Relaxed structures from a DFT study of Sc on Cu's site at the coherent twin boundary on (111) in Cu (Fm-3m)

They can include metastable forms and reference structures, such as a clean host or a free molecule. Learned potentials proposed many of the starting structures, and made any amorphous part.

A guest at one site (Cu191Sc), relaxed in r2SCAN:
192
Lattice="7.5852 -4.3793 0 0 8.7586 0 0 0 33.0426" pbc="T T T"
Cu 5.078 -2.932 2.063
Cu 1.306 -0.754 2.143
Cu 3.809 -0.743 2.078
Cu 6.324 -0.709 2.078
Cu 2.507 1.447 2.063
Cu 0 1.508 2.143
Cu 5.037 1.452 2.078
Cu 3.776 3.636 2.078
Cu 6.279 3.625 2.143
Cu 1.261 3.67 2.078
Cu 2.548 5.832 2.078
Cu 0 5.864 2.063
Cu 5.065 -1.463 4.14
Cu 3.786 0.724 4.14
Cu 6.32 0.739 4.14
Cu 2.52 2.916 4.14
Cu 1.265 5.118 4.14
Cu 3.8 5.104 4.14
Cu 6.321 -3.649 4.164
Cu 2.552 -1.474 4.172
Cu 1.264 0.73 4.164
Cu 0 2.947 4.172
Cu 5.033 2.906 4.172
Cu 0 7.299 4.164
Cu 3.803 -2.196 6.216
Cu 6.322 -2.188 6.211
Cu 0 0 6.22
Cu 2.529 -0.002 6.211
Cu 5.057 0 6.205
Cu 1.263 2.192 6.211
Cu 3.782 2.184 6.216
Cu 6.319 2.19 6.211
Cu 0 4.391 6.216
Cu 2.528 4.379 6.205
Cu 5.056 4.377 6.211
Cu 1.267 6.569 6.211
Cu 5.06 -2.922 8.279
Cu 1.265 -0.731 8.277
Cu 3.792 -0.73 8.274
Cu 6.322 -0.73 8.274
Cu 0 1.461 8.277
Cu 2.525 1.458 8.279
Cu 5.056 1.46 8.274
Cu 1.264 3.65 8.274
Cu 3.793 3.649 8.274
Cu 6.32 3.649 8.277
Cu 0 5.843 8.279
Cu 2.529 5.839 8.274
Cu 3.793 -2.19 10.34
Cu 6.322 -2.189 10.341
Cu 0 0 10.338
Cu 2.528 -0.001 10.341
Cu 5.057 0 10.336
Cu 1.263 2.19 10.341
Cu 3.792 2.189 10.34
Cu 6.32 2.19 10.341
Cu 0 4.38 10.34
Cu 2.528 4.379 10.336
Cu 5.057 4.378 10.341
Cu 1.265 6.569 10.341
Cu 6.321 -3.649 12.397
Cu 2.529 -1.46 12.399
Cu 5.057 -1.459 12.397
Cu 1.264 0.73 12.397
Cu 3.793 0.729 12.397
Cu 6.32 0.73 12.397
Cu 0 2.92 12.399
Cu 2.528 2.92 12.397
Cu 5.056 2.919 12.399
Cu 1.265 5.109 12.397
Cu 3.792 5.108 12.397
Cu 0 7.299 12.397
Cu 5.057 -2.92 14.456
Cu 1.264 -0.73 14.457
Cu 3.793 -0.73 14.457
Cu 6.321 -0.729 14.457
Cu 0 1.46 14.457
Cu 2.528 1.46 14.456
Cu 5.056 1.459 14.457
Cu 1.264 3.65 14.457
Cu 3.792 3.649 14.457
Cu 6.321 3.649 14.457
Cu 0 5.839 14.456
Cu 2.529 5.839 14.457
Cu 3.793 -2.19 16.516
Cu 6.321 -2.19 16.516
Cu 0 0 16.516
Cu 2.529 0 16.516
Cu 5.057 0 16.516
Cu 1.264 2.19 16.516
Cu 3.793 2.19 16.516
Cu 6.321 2.19 16.516
Cu 0 4.379 16.516
Cu 2.528 4.379 16.516
Cu 5.057 4.379 16.516
Cu 1.264 6.569 16.516
Cu 6.321 -3.649 18.575
Cu 2.528 -1.46 18.575
Cu 5.056 -1.459 18.574
Cu 1.264 0.73 18.575
Cu 3.793 0.73 18.574
Cu 6.321 0.729 18.574
Cu 0 2.919 18.575
Cu 2.529 2.92 18.574
Cu 5.057 2.92 18.575
Cu 1.264 5.109 18.574
Cu 3.792 5.109 18.574
Cu 0 7.299 18.575
Cu 5.056 -2.919 20.632
Cu 1.264 -0.73 20.634
Cu 3.793 -0.729 20.634
Cu 6.32 -0.73 20.634
Cu 0 1.46 20.634
Cu 2.529 1.46 20.632
Cu 5.057 1.459 20.634
Cu 1.265 3.649 20.634
Cu 6.321 3.649 20.634
Cu 3.792 3.65 20.634
Cu 0 5.839 20.632
Cu 2.528 5.838 20.634
Cu 3.792 -2.189 22.691
Cu 6.32 -2.19 22.691
Cu 0 0 22.693
Cu 2.528 0.001 22.691
Cu 5.057 0 22.695
Cu 1.265 2.189 22.691
Cu 3.793 2.19 22.691
Cu 6.322 2.189 22.691
Cu 0 4.379 22.691
Cu 2.528 4.379 22.695
Cu 5.057 4.38 22.691
Cu 1.263 6.568 22.691
Cu 6.32 -3.649 24.755
Cu 2.525 -1.458 24.753
Cu 5.056 -1.46 24.758
Cu 1.265 0.731 24.755
Cu 3.792 0.73 24.758
Cu 6.322 0.73 24.758
Cu 0 2.915 24.753
Cu 2.529 2.919 24.758
Cu 5.06 2.922 24.753
Cu 1.264 5.109 24.758
Cu 3.793 5.11 24.758
Cu 0 7.297 24.755
Cu 3.782 -2.184 26.815
Cu 6.319 -2.19 26.821
Cu 0 0 26.812
Cu 2.529 0.002 26.821
Cu 5.057 0 26.826
Cu 1.267 2.189 26.821
Cu 3.803 2.196 26.815
Cu 6.322 2.188 26.821
Cu 0 4.367 26.815
Cu 2.528 4.379 26.826
Cu 5.056 4.381 26.821
Cu 1.263 6.567 26.821
Cu 5.033 -2.906 28.859
Cu 1.264 -0.73 28.868
Cu 3.786 -0.724 28.891
Cu 6.32 -0.739 28.891
Cu 0 1.46 28.868
Cu 2.552 1.474 28.859
Cu 5.065 1.463 28.891
Cu 1.265 3.641 28.891
Cu 6.321 3.649 28.868
Cu 3.8 3.655 28.891
Cu 0 5.811 28.859
Cu 2.52 5.842 28.891
Cu 6.279 -3.625 30.888
Cu 1.306 0.754 30.888
Cu 0 7.251 30.888
Cu 5.037 -1.452 30.953
Cu 2.507 -1.447 30.968
Cu 3.809 0.743 30.953
Cu 6.324 0.709 30.953
Cu 0 2.895 30.968
Cu 2.548 2.927 30.953
Cu 5.078 2.932 30.968
Cu 1.261 5.088 30.953
Cu 3.776 5.122 30.953
Cu 3.793 -2.19 33.037
Cu 6.284 -2.126 33.037
Sc 0 0 33.037
Cu 2.602 0 33.037
Cu 5.057 0 33.037
Cu 6.284 2.126 33.037
Cu 3.793 2.19 33.037
Cu 1.301 2.254 33.037
Cu 0 4.379 33.037
Cu 2.528 4.379 33.037
Cu 4.983 4.379 33.037
Cu 1.301 6.505 33.037
